Relaxed point defects in KCu3S2 (C2/m)

Each is one defect in a periodic cell, named by the atoms that it adds and removes. Nearby atoms may have rearranged, and its site needn't be the most stable one. Unless it was free, the lattice is the bulk crystal's, which may come from another functional.

One interstitial Cu atom (Cu37K12S24, charge +1), loosely relaxed in r2SCAN:
73
Lattice="4.0419 -5.8055 7.5819 4.0419 5.8055 7.5819 -10.4786 -5.8055 7.6046" pbc="T T T"
Cu -2.459 -2.01 2.689
Cu 1.482 -1.96 3.105
Cu -0.357 -0.034 3.129
Cu 1.383 1.904 3.186
Cu -0.439 -1.94 4.844
S 0.621 -3.93 5.238
S 0.627 0.057 5.243
S -2.603 -1.947 5.58
K -5.265 -4.089 7.275
K 2.253 -1.94 7.252
K 2.259 1.934 7.271
Cu -3.221 -1.953 7.592
K -8.692 -5.843 7.914
K -1.184 -4.097 7.906
K -1.184 0.177 7.901
S -3.631 -5.82 9.404
S 3.579 -3.891 9.425
S 3.58 -0.024 9.426
S 3.651 3.856 9.407
S -3.834 -1.941 9.599
S -7.062 -3.969 9.945
S 0.189 -1.99 9.92
S 0.266 1.908 9.944
S 0.275 -5.903 9.974
Cu 1.511 -3.876 10.33
Cu -6.006 -1.973 10.331
Cu 1.501 -0.078 10.314
Cu -5.691 -5.846 10.372
Cu -3.587 -7.744 10.715
Cu -3.59 -3.949 10.733
Cu 3.674 -1.958 10.712
Cu -3.588 0.075 10.733
Cu 3.679 1.931 10.694
Cu -1.789 -5.82 10.753
Cu -1.845 -1.917 10.775
Cu 5.429 -0.002 10.768
Cu -1.784 1.967 10.755
Cu -0.544 -7.715 11.976
Cu -7.819 -5.813 11.996
Cu 1.199 -5.718 12.046
Cu -0.609 -3.838 11.998
Cu -0.605 -0.02 12.017
Cu 1.191 1.861 12.026
Cu -6.06 -7.759 12.06
Cu -6.075 -3.87 12.069
Cu 1.193 -1.936 12.053
Cu -3.893 -5.85 12.45
Cu 3.295 -3.87 12.406
Cu 3.296 -0.004 12.392
Cu -3.978 -1.957 12.489
S -2.577 -7.757 12.845
S -2.661 -3.854 12.815
S -2.664 -0.057 12.807
S 4.567 -1.936 12.865
S -5.97 -9.697 13.34
S -5.971 -5.824 13.342
S 1.23 -3.863 13.367
S -6.049 -1.95 13.356
S 1.238 -0.009 13.355
K -1.196 -5.614 14.868
K -0.992 -1.938 14.855
K 6.296 -0.019 14.856
K -4.643 -7.765 15.514
K -4.648 -3.887 15.495
K 2.641 -1.959 15.499
S 0.41 -3.871 16.99
S -3.019 -5.783 17.52
S -2.921 -1.973 17.489
Cu -1.653 -3.907 17.95
Cu -2.041 -5.841 19.636
Cu -3.779 -3.897 19.588
Cu -3.883 -7.765 19.654
Cu 0.143 -3.845 20.018

One K vacancy (Cu36K11S24, charge -1), relaxed in r2SCAN:
71
Lattice="4.0419 -5.8055 7.5819 4.0419 5.8055 7.5819 -10.4786 -5.8055 7.6046" pbc="T T T"
Cu -2.54 -1.959 2.781
Cu 1.421 -1.886 3.111
Cu -0.366 -0.004 3.116
Cu 1.425 1.874 3.112
Cu -0.689 -1.925 4.83
S 0.589 -3.867 5.304
S 0.587 0.016 5.261
S -2.772 -1.94 5.756
K -5.13 -3.926 7.267
K 2.241 -1.932 7.273
K 2.237 1.95 7.271
K -1.398 -3.889 7.909
K -1.404 -0.009 7.893
S -3.65 -5.804 9.418
S -3.665 -1.956 9.376
S 3.608 -0.004 9.427
S 3.578 -3.839 9.465
S 3.573 3.83 9.468
S 0.252 -5.826 9.912
S 0.233 -1.95 9.92
S 0.232 1.903 9.921
S -7.004 -3.91 9.959
Cu -5.74 -1.969 10.327
Cu 1.542 -0.024 10.346
Cu -5.715 -5.827 10.368
Cu 1.507 -3.886 10.362
Cu -3.583 -7.745 10.707
Cu -3.59 -3.865 10.71
Cu -1.818 -1.902 10.749
Cu -3.653 -0.007 10.656
Cu 5.481 -0.007 10.727
Cu -1.792 -5.806 10.752
Cu 3.711 -1.921 10.753
Cu -1.819 1.888 10.757
Cu 3.707 1.907 10.756
Cu -0.595 -7.753 12.022
Cu -7.844 -5.813 12.029
Cu -0.6 -3.862 12.016
Cu -0.557 -0.005 11.984
Cu -6.065 -7.742 12.074
Cu 1.193 -5.805 12.053
Cu -6.064 -3.875 12.074
Cu 1.196 -1.933 12.055
Cu 1.2 1.928 12.056
Cu -3.927 -5.78 12.426
Cu 3.349 -3.85 12.412
Cu -3.935 -1.899 12.405
Cu 3.357 0.009 12.455
S -2.624 0.022 12.735
S -2.642 -7.72 12.832
S -2.644 -3.845 12.834
S 4.631 -1.914 12.885
S -5.998 -9.709 13.305
S 1.264 -3.87 13.337
S -5.998 -1.913 13.312
S -5.984 -5.809 13.391
S 1.263 -0.004 13.351
K -1.006 -5.79 14.83
K -1.094 -1.859 14.854
K 6.503 0.001 14.859
K -4.616 -7.881 15.496
K -4.62 -3.752 15.497
K 2.643 -1.944 15.488
S 0.376 -3.854 16.964
S -2.982 -5.83 17.431
S -2.966 -1.935 17.542
Cu -1.705 -3.877 17.904
Cu -3.831 -7.785 19.588
Cu -2.06 -5.812 19.559
Cu -3.833 -3.841 19.579
Cu 0.106 -3.862 19.978

One Cu vacancy (Cu35K12S24, charge -1), relaxed in r2SCAN:
71
Lattice="4.0419 -5.8055 7.5819 4.0419 5.8055 7.5819 -10.4786 -5.8055 7.6046" pbc="T T T"
Cu -2.508 -1.942 2.713
Cu -0.605 -0.008 2.994
Cu 1.377 -1.59 3.297
Cu 1.386 1.601 3.297
Cu -0.725 -1.844 4.834
S 0.742 0.005 5.014
S 0.575 -3.823 5.314
S -2.772 -1.936 5.783
K 2.273 -1.841 7.187
K 2.273 1.855 7.183
K -5.053 -3.854 7.295
K -8.675 -5.816 7.909
K -1.405 -3.89 7.913
K -1.377 -0.01 7.896
S -3.673 -5.803 9.403
S 3.603 -3.833 9.374
S 3.606 3.821 9.373
S -3.663 -1.936 9.451
S 3.618 -0.004 9.515
S 0.253 -1.958 9.906
S 0.251 1.919 9.904
S 0.208 -5.824 9.951
S -7.074 -3.909 10.001
Cu 1.535 -3.899 10.302
Cu -5.759 -1.995 10.339
Cu 1.517 -0.017 10.353
Cu -5.701 -5.818 10.453
Cu -3.639 -7.711 10.736
Cu -3.645 -3.901 10.744
Cu -3.55 0 10.733
Cu -1.845 -5.8 10.769
Cu -1.79 -1.976 10.77
Cu 3.812 -2.008 10.76
Cu 5.532 0.002 10.761
Cu -1.794 1.986 10.757
Cu 3.807 1.994 10.76
Cu -0.549 -7.705 11.986
Cu -0.554 -3.899 11.995
Cu 1.188 -1.945 12.043
Cu -0.611 0.005 12.023
Cu 1.187 1.959 12.04
Cu -6.025 -7.698 12.116
Cu 1.253 -5.803 12.057
Cu -6.046 -3.906 12.105
Cu 3.326 -3.945 12.415
Cu -3.944 -1.923 12.423
Cu 3.368 0.018 12.396
Cu -3.852 -5.783 12.521
S -2.591 -7.746 12.828
S -2.596 -3.819 12.834
S 4.611 -1.943 12.895
S -2.652 0.023 12.867
S -6.034 -9.707 13.289
S -6.035 -1.907 13.296
S 1.27 0.005 13.313
S -5.94 -5.799 13.363
S 1.273 -3.863 13.362
K -0.986 -5.792 14.847
K 6.269 0.006 14.799
K -1.016 -1.93 14.88
K -4.624 -7.785 15.509
K -4.627 -3.837 15.518
K 2.637 -1.937 15.491
S 0.375 -3.869 17.026
S -2.948 -5.832 17.414
S -3.037 -1.93 17.605
Cu -1.719 -3.857 17.919
Cu -3.88 -7.913 19.495
Cu -3.879 -3.682 19.473
Cu -2.2 -5.808 19.568
Cu 0.102 -3.837 20.003
